Relaxed structures from a DFT study of these cases:
- bis(ethylcyclopentadienyl)ruthenium adsorbed on a full inhibitor layer of bis(dimethylamino)dimethylsilane (bound by SiMe2(NMe2)2 → SiC6H17N2* + ½ H2; 0.7 per nm²) on bare Co(0001)
- the reaction Ru(EtCp)2 → C14H17Ru* + H* (by C-H scission; Ru(EtCp)2 = bis(ethylcyclopentadienyl)ruthenium) at a full inhibitor layer of bis(dimethylamino)dimethylsilane (bound by SiMe2(NMe2)2 → SiC6H17N2* + ½ H2; 0.7 per nm²) on bare Co(0001)
- the reaction Ru(EtCp)2 → Ru(EtCp)* + EtCp* (Ru(EtCp)2 = bis(ethylcyclopentadienyl)ruthenium) at a full inhibitor layer of bis(dimethylamino)dimethylsilane (bound by SiMe2(NMe2)2 → SiC6H17N2* + ½ H2; 0.7 per nm²) on bare Co(0001)
- the reaction [C6H17N2Si]* + Ru(EtCp)2 → EtCp* + [C6H17N2Si]Ru(EtCp)* (Ru(EtCp)2 = bis(ethylcyclopentadienyl)ruthenium) at a full inhibitor layer of bis(dimethylamino)dimethylsilane (bound by SiMe2(NMe2)2 → SiC6H17N2* + ½ H2; 0.7 per nm²) on bare Co(0001)

They can include metastable forms and reference structures, such as a clean host or a free molecule. Learned potentials proposed many of the starting structures, and made any amorphous part.

A slab (C20Co112H35N2RuSi, net moment 199.6 μB), relaxed in r2SCAN+rVV10 with the first 56 atoms held:
171
Lattice="13.0347 0 0 -6.5174 11.2884 0 0 0 27.5" pbc="T T F"
Co 3.724 0.537 6
Co 10.242 0.537 6
Co -0.466 1.344 6
Co 6.052 1.344 6
Co 1.862 2.15 6
Co 8.38 2.15 6
Co 4.19 2.957 6
Co 10.707 2.957 6
Co 0 3.763 6
Co 6.517 3.763 6
Co 2.328 4.569 6
Co 8.845 4.569 6
Co -1.862 5.375 6
Co 4.655 5.375 6
Co 0.465 6.182 6
Co 6.983 6.182 6
Co -3.724 6.988 6
Co 2.793 6.988 6
Co -1.397 7.794 6
Co 5.121 7.794 6
Co 0.931 8.601 6
Co 7.448 8.601 6
Co -3.259 9.407 6
Co 3.259 9.407 6
Co -0.931 10.213 6
Co 5.586 10.213 6
Co -5.121 11.02 6
Co 1.397 11.02 6
Co 5.121 0.269 8.001
Co 11.638 0.269 8.001
Co 0.931 1.075 8.001
Co 7.448 1.075 8.001
Co 3.259 1.881 8.001
Co 9.776 1.881 8.001
Co -0.931 2.688 8.001
Co 5.586 2.688 8.001
Co 1.397 3.494 8.001
Co 7.914 3.494 8.001
Co 3.724 4.3 8.001
Co 10.242 4.3 8.001
Co -0.465 5.107 8.001
Co 6.052 5.107 8.001
Co 1.862 5.913 8.001
Co 8.38 5.913 8.001
Co -2.328 6.719 8.001
Co 4.19 6.719 8.001
Co 0 7.526 8.001
Co 6.517 7.526 8.001
Co -4.19 8.332 8.001
Co 2.328 8.332 8.001
Co -1.862 9.138 8.001
Co 4.655 9.138 8.001
Co 0.466 9.945 8.001
Co 6.983 9.945 8.001
Co -3.724 10.751 8.001
Co 2.793 10.751 8.001
Co 3.731 0.544 10.046
Co 1.874 2.158 10.049
Co 2.343 4.573 10.044
Co -1.855 5.381 10.047
Co -5.118 11.024 10.048
Co 10.233 0.525 10.098
Co -0.461 1.361 10.086
Co 6.066 1.356 10.06
Co 8.4 2.152 10.076
Co 4.206 2.965 10.061
Co 10.73 2.959 10.085
Co 0.004 3.76 10.064
Co 6.527 3.773 10.062
Co 8.849 4.573 10.053
Co 4.665 5.381 10.06
Co 0.472 6.193 10.057
Co 6.989 6.189 10.062
Co -3.72 6.995 10.061
Co 2.796 7.008 10.069
Co -1.384 7.798 10.058
Co 5.13 7.802 10.051
Co 0.942 8.623 10.107
Co 7.456 8.605 10.059
Co -3.253 9.411 10.051
Co 3.241 9.407 10.109
Co -0.912 10.218 10.07
Co 5.588 10.232 10.06
Co 1.402 11.018 10.083
Co 5.097 0.291 11.959
Co 11.661 0.29 12.021
Co 0.986 1.081 11.964
Co 7.457 1.1 12.008
Co 3.277 1.901 11.974
Co 9.808 1.914 12.025
Co 5.603 2.701 11.989
Co 1.397 3.494 11.97
Co 7.921 3.505 11.988
Co 3.737 4.302 11.994
Co 10.236 4.35 11.961
Co -0.461 5.093 11.963
Co 6.065 5.113 11.996
Co 1.877 5.869 11.958
Co 8.381 5.923 11.99
Co -2.326 6.726 11.974
Co 4.206 6.708 11.97
Co 0.001 7.496 12.019
Co 6.523 7.53 11.985
Co -4.191 8.333 11.993
Co -1.886 9.134 11.962
Co 4.678 9.15 11.976
Co 6.993 9.945 11.972
Co -3.719 10.75 11.969
Co -0.921 2.679 12.11
Co 2.338 8.267 12.11
Co 0.405 9.958 12.085
Co 2.779 10.726 12.078
C 11.242 1.744 13.761
H 10.126 1.817 13.904
H 11.497 0.68 14
C 1.08 8.507 14.015
C 1.451 10.802 13.964
C 2.504 8.708 14.117
C 0.398 9.797 14.071
C 2.748 10.144 14.066
H 7.791 0.541 14.281
H 0.584 7.585 14.32
H 0.567 0.409 14.449
H 1.783 1.702 14.381
H -0.206 4.841 14.534
H 3.613 10.598 14.533
H 3.193 7.994 14.551
H -1.313 10.965 14.619
H -1.945 4.96 14.739
H -1.584 9.234 14.651
H 6.421 7.222 14.82
H 5.651 9.564 14.803
C -0.847 10.011 14.892
C 1.172 1.085 15.054
Si -1.165 2.682 15.212
C -1.037 4.534 15.179
H 7.319 9.481 15.322
C 6.298 9.229 15.624
H 1.836 0.485 15.681
H 9.422 0.99 15.724
C 6.174 7.71 15.768
N 0.322 1.928 15.913
H 1.751 3.5 15.933
H 8.824 2.646 15.986
H 5.156 7.421 16.042
H -0.891 4.973 16.168
C 9.43 1.833 16.407
C -0.533 9.994 16.392
H 6.851 7.332 16.537
C 1.216 2.857 16.643
H 0.157 10.801 16.65
N 10.813 2.268 16.663
H -0.067 9.051 16.683
H 3.694 9.968 16.813
C 5.943 9.922 16.894
H -1.442 10.123 16.985
H 1.947 2.275 17.209
Ru 12.172 0.707 17.282
H 8.98 1.509 17.349
H 0.664 3.49 17.335
C 4.597 10.173 17.374
H 10.22 4.152 17.465
C 10.785 3.259 17.758
H -5.116 10.247 17.9
C 6.841 10.314 17.938
H -1.244 3.57 18.038
H 10.311 2.813 18.635
C 4.669 10.708 18.692
C 6.062 10.838 19.013
H 3.839 10.987 19.323
H 6.455 11.264 19.926

A slab (C6Co112H17N2Si, net moment 200 μB), relaxed in r2SCAN+rVV10 with the first 56 atoms held:
138
Lattice="13.0347 0 0 -6.5174 11.2884 0 0 0 25" pbc="T T F"
Co 3.724 0.537 6
Co 10.242 0.537 6
Co -0.466 1.344 6
Co 6.052 1.344 6
Co 1.862 2.15 6
Co 8.38 2.15 6
Co 4.19 2.957 6
Co 10.707 2.957 6
Co 0 3.763 6
Co 6.517 3.763 6
Co 2.328 4.569 6
Co 8.845 4.569 6
Co -1.862 5.375 6
Co 4.655 5.375 6
Co 0.465 6.182 6
Co 6.983 6.182 6
Co -3.724 6.988 6
Co 2.793 6.988 6
Co -1.397 7.794 6
Co 5.121 7.794 6
Co 0.931 8.601 6
Co 7.448 8.601 6
Co -3.259 9.407 6
Co 3.259 9.407 6
Co -0.931 10.213 6
Co 5.586 10.213 6
Co -5.121 11.02 6
Co 1.397 11.02 6
Co 5.121 0.269 8.001
Co 11.638 0.269 8.001
Co 0.931 1.075 8.001
Co 7.448 1.075 8.001
Co 3.259 1.881 8.001
Co 9.776 1.881 8.001
Co -0.931 2.688 8.001
Co 5.586 2.688 8.001
Co 1.397 3.494 8.001
Co 7.914 3.494 8.001
Co 3.724 4.3 8.001
Co 10.242 4.3 8.001
Co -0.465 5.107 8.001
Co 6.052 5.107 8.001
Co 1.862 5.913 8.001
Co 8.38 5.913 8.001
Co -2.328 6.719 8.001
Co 4.19 6.719 8.001
Co 0 7.526 8.001
Co 6.517 7.526 8.001
Co -4.19 8.332 8.001
Co 2.328 8.332 8.001
Co -1.862 9.138 8.001
Co 4.655 9.138 8.001
Co 0.466 9.945 8.001
Co 6.983 9.945 8.001
Co -3.724 10.751 8.001
Co 2.793 10.751 8.001
Co 3.734 0.545 10.06
Co 10.251 0.545 10.085
Co -0.458 1.356 10.101
Co 6.061 1.353 10.06
Co 1.869 2.16 10.065
Co 8.399 2.157 10.066
Co 4.202 2.965 10.059
Co 10.723 2.961 10.095
Co 0.002 3.755 10.081
Co 6.526 3.771 10.058
Co 2.33 4.573 10.061
Co 8.851 4.576 10.057
Co -1.856 5.383 10.051
Co 4.664 5.384 10.062
Co 0.473 6.187 10.056
Co 6.989 6.191 10.064
Co -3.718 6.995 10.064
Co 2.802 6.993 10.06
Co -1.387 7.802 10.061
Co 5.13 7.801 10.06
Co 0.938 8.607 10.064
Co 7.456 8.607 10.058
Co -3.25 9.411 10.059
Co 3.267 9.409 10.054
Co -0.925 10.221 10.061
Co 5.591 10.232 10.066
Co -5.114 11.026 10.055
Co 1.4 11.028 10.054
Co 5.129 0.272 11.987
Co 11.64 0.269 12.043
Co 0.983 1.071 11.986
Co 7.453 1.082 11.981
Co 3.283 1.891 11.978
Co 9.773 1.886 12.039
Co 5.601 2.695 11.985
Co 1.398 3.506 12.005
Co 7.919 3.5 11.978
Co 3.738 4.311 11.978
Co 10.24 4.346 11.977
Co -0.463 5.106 11.971
Co 6.059 5.117 11.988
Co 1.866 5.923 11.976
Co 8.38 5.922 11.989
Co -2.318 6.733 11.984
Co 4.194 6.724 11.988
Co 0.007 7.529 11.987
Co 6.521 7.534 11.989
Co -4.181 8.335 11.988
Co 2.332 8.33 11.986
Co -1.854 9.142 11.987
Co 4.662 9.142 11.98
Co 0.463 9.947 11.986
Co 6.986 9.943 11.974
Co -3.709 10.745 11.977
Co 2.767 10.72 11.966
Co -0.953 2.669 12.108
C 11.17 1.632 13.656
H 11.409 0.544 13.886
H 10.055 1.705 13.873
H 1.705 3.624 14.09
H 1.586 1.074 14.203
H -1.569 4.844 14.732
C 1.297 3.613 15.139
C 1.238 1.224 15.256
Si -1.226 2.409 15.257
H 0.732 4.535 15.268
H 9.839 0.224 15.437
N 0.501 2.453 15.397
H 10.037 4.083 15.422
H 0.625 0.366 15.531
C -1.906 4.125 15.483
H 2.185 3.638 15.781
H 2.146 1.231 15.87
C 10.117 0.488 16.458
N 11.309 1.313 16.493
H -1.65 4.513 16.474
H 9.253 0.981 16.929
H 3.775 10.84 17
C 11.748 1.558 17.857
H -0.39 2.178 17.863
H 11.989 0.612 18.358
H 10.973 2.059 18.455

A slab (C20Co112H35N2RuSi, net moment 200.5 μB), relaxed in r2SCAN+rVV10 with the first 56 atoms held:
171
Lattice="13.0347 0 0 -6.5174 11.2884 0 0 0 27.5" pbc="T T F"
Co 3.724 0.537 6
Co 10.242 0.537 6
Co -0.466 1.344 6
Co 6.052 1.344 6
Co 1.862 2.15 6
Co 8.38 2.15 6
Co 4.19 2.957 6
Co 10.707 2.957 6
Co 0 3.763 6
Co 6.517 3.763 6
Co 2.328 4.569 6
Co 8.845 4.569 6
Co -1.862 5.375 6
Co 4.655 5.375 6
Co 0.465 6.182 6
Co 6.983 6.182 6
Co -3.724 6.988 6
Co 2.793 6.988 6
Co -1.397 7.794 6
Co 5.121 7.794 6
Co 0.931 8.601 6
Co 7.448 8.601 6
Co -3.259 9.407 6
Co 3.259 9.407 6
Co -0.931 10.213 6
Co 5.586 10.213 6
Co -5.121 11.02 6
Co 1.397 11.02 6
Co 5.121 0.269 8.001
Co 11.638 0.269 8.001
Co 0.931 1.075 8.001
Co 7.448 1.075 8.001
Co 3.259 1.881 8.001
Co 9.776 1.881 8.001
Co -0.931 2.688 8.001
Co 5.586 2.688 8.001
Co 1.397 3.494 8.001
Co 7.914 3.494 8.001
Co 3.724 4.3 8.001
Co 10.242 4.3 8.001
Co -0.465 5.107 8.001
Co 6.052 5.107 8.001
Co 1.862 5.913 8.001
Co 8.38 5.913 8.001
Co -2.328 6.719 8.001
Co 4.19 6.719 8.001
Co 0 7.526 8.001
Co 6.517 7.526 8.001
Co -4.19 8.332 8.001
Co 2.328 8.332 8.001
Co -1.862 9.138 8.001
Co 4.655 9.138 8.001
Co 0.466 9.945 8.001
Co 6.983 9.945 8.001
Co -3.724 10.751 8.001
Co 2.793 10.751 8.001
Co 6.532 3.78 10.032
Co -3.714 6.996 10.05
Co 2.785 6.999 10.035
Co -3.261 9.412 10.031
Co 5.591 10.22 10.043
Co -5.117 11.028 10.035
Co 1.398 11.027 10.043
Co 10.247 0.548 10.06
Co 3.754 0.556 10.097
Co 6.044 1.343 10.075
Co -0.461 1.358 10.07
Co 1.879 2.154 10.053
Co 8.4 2.151 10.057
Co 4.192 2.984 10.105
Co 10.725 2.958 10.098
Co 0.007 3.756 10.067
Co 2.355 4.581 10.093
Co 8.877 4.571 10.061
Co -1.855 5.373 10.067
Co 4.66 5.375 10.108
Co 0.468 6.185 10.059
Co 6.988 6.183 10.081
Co -1.386 7.801 10.053
Co 5.133 7.79 10.054
Co 0.925 8.609 10.056
Co 7.447 8.597 10.064
Co 3.254 9.404 10.051
Co -0.937 10.248 10.084
Co 7.922 3.488 11.946
Co -1.862 9.127 11.946
Co -3.75 10.731 11.932
Co 11.652 0.24 11.96
Co 0.929 1.066 11.968
Co 7.465 1.075 11.978
Co 3.24 1.889 12.034
Co 9.788 1.867 12.038
Co 5.66 2.708 11.994
Co 1.398 3.492 11.963
Co -0.449 5.109 11.961
Co 1.846 5.918 11.996
Co 8.431 5.906 11.962
Co -2.313 6.724 11.974
Co 4.122 6.783 11.986
Co -0.015 7.544 12.025
Co 6.527 7.52 12.024
Co -4.174 8.332 11.975
Co 2.318 8.358 12.012
Co 4.646 9.142 11.952
Co 6.985 9.932 11.969
Co 0.461 9.956 11.959
Co 2.784 10.752 11.954
Co -0.926 2.668 12.085
Co 10.268 4.31 12.055
Co 6.11 5.098 12.06
Co 5.085 0.295 12.202
Co 3.748 4.286 12.157
H 1.365 7.276 12.994
C 4.594 5.81 13.524
C 10.846 2.908 13.729
C 5.977 6.011 13.943
H 6.494 6.994 13.948
H -1.627 10.581 13.879
H 10.004 2.212 13.994
H 10.419 3.92 13.98
Ru 4.778 2.34 14.179
H 10.736 0.191 14.358
H 7.686 0.497 14.356
C 4.073 4.716 14.356
C 4.768 0.193 14.515
H 1.329 3.027 14.503
H 2.528 0.46 14.571
H 0.494 4.577 14.598
H 3.037 4.662 14.662
H 5.479 10.336 14.813
C 6.329 5.051 14.915
C 3.501 0.729 14.96
H 0.423 9.51 15.032
C 0.604 3.605 15.089
Si -1.018 2.684 15.211
C 5.154 4.281 15.215
H 8.306 5.731 15.22
C 4.906 11.206 15.165
C 7.253 0.345 15.355
C 5.811 0.732 15.353
N 12.301 1.01 15.507
H 8.078 4.02 15.521
C 7.614 5.004 15.66
H 1.988 9.905 15.729
C 0.929 10.167 15.745
H 7.799 1.006 16.036
H 4.299 10.873 16.025
C 3.763 1.591 16.057
H 1.021 3.78 16.087
H 4.971 4.004 16.243
C 5.169 1.584 16.285
H -5.721 11.093 16.308
H -2.704 5.246 16.437
H -0.939 5.267 16.408
C 0.159 0.653 16.592
H 3.031 2.169 16.6
N -1.753 3.347 16.643
H 0.531 9.963 16.741
H 0.804 1.491 16.856
C -1.803 4.779 16.861
H 5.694 2.153 17.039
H 9.218 2.921 17.004
H 10.339 1.557 17.172
C 7.434 5.284 17.156
C 10.23 2.632 17.331
H 6.955 6.252 17.312
H 12.64 0.363 17.498
H 6.811 4.522 17.629
H 8.396 5.29 17.668
H -1.79 5.003 17.935
H 10.282 2.819 18.412

A slab (C20Co112H35N2RuSi, net moment 200.5 μB), relaxed in r2SCAN+rVV10 with the first 56 atoms held:
171
Lattice="13.0347 0 0 -6.5174 11.2884 0 0 0 27.5" pbc="T T F"
Co 3.724 0.537 6
Co 10.242 0.537 6
Co -0.466 1.344 6
Co 6.052 1.344 6
Co 1.862 2.15 6
Co 8.38 2.15 6
Co 4.19 2.957 6
Co 10.707 2.957 6
Co 0 3.763 6
Co 6.517 3.763 6
Co 2.328 4.569 6
Co 8.845 4.569 6
Co -1.862 5.375 6
Co 4.655 5.375 6
Co 0.465 6.182 6
Co 6.983 6.182 6
Co -3.724 6.988 6
Co 2.793 6.988 6
Co -1.397 7.794 6
Co 5.121 7.794 6
Co 0.931 8.601 6
Co 7.448 8.601 6
Co -3.259 9.407 6
Co 3.259 9.407 6
Co -0.931 10.213 6
Co 5.586 10.213 6
Co -5.121 11.02 6
Co 1.397 11.02 6
Co 5.121 0.269 8.001
Co 11.638 0.269 8.001
Co 0.931 1.075 8.001
Co 7.448 1.075 8.001
Co 3.259 1.881 8.001
Co 9.776 1.881 8.001
Co -0.931 2.688 8.001
Co 5.586 2.688 8.001
Co 1.397 3.494 8.001
Co 7.914 3.494 8.001
Co 3.724 4.3 8.001
Co 10.242 4.3 8.001
Co -0.465 5.107 8.001
Co 6.052 5.107 8.001
Co 1.862 5.913 8.001
Co 8.38 5.913 8.001
Co -2.328 6.719 8.001
Co 4.19 6.719 8.001
Co 0 7.526 8.001
Co 6.517 7.526 8.001
Co -4.19 8.332 8.001
Co 2.328 8.332 8.001
Co -1.862 9.138 8.001
Co 4.655 9.138 8.001
Co 0.466 9.945 8.001
Co 6.983 9.945 8.001
Co -3.724 10.751 8.001
Co 2.793 10.751 8.001
Co 6.068 1.323 9.996
Co 1.868 2.152 10.049
Co 4.177 2.975 10.039
Co 6.517 3.785 10.05
Co -3.716 6.987 10.049
Co 0.941 8.6 10.043
Co -3.249 9.419 10.041
Co -5.117 11.027 10.048
Co 3.735 0.552 10.054
Co 10.238 0.551 10.061
Co -0.463 1.369 10.06
Co 8.384 2.16 10.074
Co 10.707 2.959 10.075
Co -0.009 3.788 10.1
Co 2.335 4.577 10.051
Co 8.844 4.577 10.071
Co -1.837 5.366 10.105
Co 4.658 5.395 10.118
Co 0.452 6.172 10.092
Co 6.978 6.198 10.085
Co 2.816 6.998 10.067
Co -1.389 7.8 10.055
Co 5.145 7.79 10.104
Co 7.446 8.597 10.078
Co 3.275 9.408 10.07
Co -0.915 10.211 10.065
Co 5.588 10.222 10.054
Co 1.405 11.011 10.066
Co 5.602 2.611 11.882
Co 5.128 0.263 11.971
Co 11.661 0.263 11.956
Co 0.935 1.096 11.969
Co 7.444 1.067 11.966
Co 3.279 1.9 12.01
Co 9.772 1.857 12.037
Co -0.945 2.695 12.047
Co 1.408 3.486 11.95
Co 7.868 3.475 12.021
Co 10.202 4.306 12.007
Co 1.872 5.907 11.951
Co 8.394 5.929 11.994
Co -2.322 6.73 11.954
Co -0.005 7.546 11.996
Co 2.305 8.343 11.999
Co -4.156 8.362 11.957
Co -1.864 9.159 11.97
Co 4.638 9.17 12.018
Co 0.469 9.953 12.036
Co 7.006 9.982 11.968
Co -3.709 10.778 11.965
Co 2.798 10.769 11.978
Co 3.719 4.296 12.054
Co 6.057 5.102 12.061
Co 4.158 6.768 12.107
Co 6.563 7.588 12.125
Co -0.441 5.119 12.206
H 0.929 8.608 13.05
C 10.767 3.019 13.655
H 10.072 3.895 13.851
C 6.782 6.318 13.936
H 10.167 2.148 14.006
C 5.554 5.496 13.962
Ru 5.504 3.473 14.052
C 4.455 6.453 14.093
C 6.452 7.72 14.138
C 5 7.791 14.053
H 7.747 5.904 14.227
H -3.785 8.286 14.311
H 1.245 2.411 14.376
H 4.456 8.671 14.392
H 3.493 6.207 14.524
H -1.099 7.121 14.55
N -0.457 5.112 14.563
H 1.172 6.438 14.564
H 7.149 9.704 14.587
H 5.347 0.508 14.689
H 1.624 4.729 14.663
H -2.408 5.94 14.658
Si -0.989 3.445 14.937
C 0.901 5.472 15.005
C -1.394 6.166 14.997
C 7.22 8.69 15.005
H 0.149 1.294 15.172
C 5.4 1.48 15.158
C 0.491 2.335 15.165
C -4.359 8.328 15.248
H 7.594 1.851 15.301
H 3.256 2.066 15.348
C 6.586 2.192 15.488
C 4.296 2.309 15.505
H 8.767 7.355 15.736
H -3.879 9.072 15.886
H 9.807 1.963 15.983
H 6.705 8.73 15.976
H 0.963 2.541 16.132
C 6.234 3.433 16.12
C 4.799 3.492 16.129
H 0.973 5.567 16.098
H -1.411 6.279 16.088
H 8.164 4.299 16.289
N -1.841 3.477 16.466
H 4.204 4.301 16.528
H 6.841 5.419 16.579
C 10.373 2.335 16.836
C 7.179 4.394 16.761
H 10.969 1.499 17.238
H -0.498 4.819 17.385
H 9.655 2.623 17.611
C -1.141 3.976 17.638
H -0.514 3.206 18.117
C 7.297 4.159 18.27
H -1.86 4.324 18.389
H 7.588 3.129 18.485
H 8.042 4.825 18.711
H 6.342 4.34 18.765

A slab (C6Co112H17N2Si, net moment 200.1 μB), relaxed in r2SCAN+rVV10 with the first 56 atoms held:
138
Lattice="13.0347 0 0 -6.5174 11.2884 0 0 0 25" pbc="T T F"
Co 3.724 0.537 6
Co 10.242 0.537 6
Co -0.466 1.344 6
Co 6.052 1.344 6
Co 1.862 2.15 6
Co 8.38 2.15 6
Co 4.19 2.957 6
Co 10.707 2.957 6
Co 0 3.763 6
Co 6.517 3.763 6
Co 2.328 4.569 6
Co 8.845 4.569 6
Co -1.862 5.375 6
Co 4.655 5.375 6
Co 0.465 6.182 6
Co 6.983 6.182 6
Co -3.724 6.988 6
Co 2.793 6.988 6
Co -1.397 7.794 6
Co 5.121 7.794 6
Co 0.931 8.601 6
Co 7.448 8.601 6
Co -3.259 9.407 6
Co 3.259 9.407 6
Co -0.931 10.213 6
Co 5.586 10.213 6
Co -5.121 11.02 6
Co 1.397 11.02 6
Co 5.121 0.269 8.001
Co 11.638 0.269 8.001
Co 0.931 1.075 8.001
Co 7.448 1.075 8.001
Co 3.259 1.881 8.001
Co 9.776 1.881 8.001
Co -0.931 2.688 8.001
Co 5.586 2.688 8.001
Co 1.397 3.494 8.001
Co 7.914 3.494 8.001
Co 3.724 4.3 8.001
Co 10.242 4.3 8.001
Co -0.465 5.107 8.001
Co 6.052 5.107 8.001
Co 1.862 5.913 8.001
Co 8.38 5.913 8.001
Co -2.328 6.719 8.001
Co 4.19 6.719 8.001
Co 0 7.526 8.001
Co 6.517 7.526 8.001
Co -4.19 8.332 8.001
Co 2.328 8.332 8.001
Co -1.862 9.138 8.001
Co 4.655 9.138 8.001
Co 0.466 9.945 8.001
Co 6.983 9.945 8.001
Co -3.724 10.751 8.001
Co 2.793 10.751 8.001
Co 1.868 2.157 10.047
Co 2.338 4.577 10.049
Co -1.391 7.806 10.048
Co 3.732 0.542 10.06
Co 10.246 0.55 10.071
Co -0.462 1.366 10.067
Co 6.06 1.352 10.061
Co 8.395 2.155 10.071
Co 4.199 2.963 10.06
Co 10.713 2.959 10.077
Co -0.01 3.789 10.111
Co 6.523 3.77 10.055
Co 8.859 4.578 10.052
Co -1.831 5.375 10.107
Co 4.663 5.385 10.061
Co 0.457 6.167 10.092
Co 6.988 6.188 10.061
Co -3.717 6.994 10.054
Co 2.799 6.998 10.054
Co 5.129 7.802 10.062
Co 0.943 8.607 10.051
Co 7.455 8.607 10.062
Co -3.254 9.416 10.061
Co 3.27 9.415 10.062
Co -0.921 10.223 10.06
Co 5.595 10.223 10.056
Co -5.116 11.027 10.061
Co 1.404 11.025 10.061
Co 11.66 0.246 11.971
Co 5.124 0.274 11.988
Co 0.931 1.082 11.974
Co 7.455 1.078 11.985
Co 3.268 1.881 11.978
Co 9.78 1.859 12.048
Co 5.587 2.685 11.99
Co 1.415 3.485 11.956
Co 7.885 3.5 11.962
Co 3.735 4.303 11.979
Co 10.217 4.314 12
Co 6.054 5.117 11.988
Co 1.888 5.921 11.97
Co 8.384 5.921 11.977
Co -2.328 6.739 11.967
Co 4.201 6.727 11.986
Co 6.523 7.531 11.989
Co 0.007 7.55 11.959
Co -4.188 8.339 11.987
Co 2.331 8.335 11.984
Co 4.658 9.138 11.988
Co -1.857 9.152 11.977
Co 6.994 9.945 11.985
Co 0.471 9.953 11.985
Co 2.797 10.75 11.986
Co -3.718 10.754 11.988
Co -0.941 2.691 12.056
Co -0.426 5.129 12.233
C 10.776 3.037 13.665
H 10.09 3.931 13.812
H 10.167 2.197 14.071
H 1.201 2.395 14.39
N -0.407 5.142 14.409
H -1.024 7.164 14.526
H 1.676 4.739 14.58
H -2.352 5.996 14.601
H 1.239 6.454 14.609
Si -0.984 3.496 14.945
C 0.939 5.455 14.944
C -1.324 6.188 14.921
C 0.47 2.365 15.204
H 0.095 1.339 15.257
H 9.259 3.674 15.703
H 0.94 5.45 16.043
H -1.299 6.229 16.017
H 1 2.575 16.136
N -1.804 3.618 16.459
C 9.815 3.902 16.611
H 9.632 4.957 16.865
H 9.394 3.291 17.417
H -0.031 3.649 17.606
C -1.1 3.826 17.713
H -1.233 4.853 18.085
H -1.478 3.148 18.487
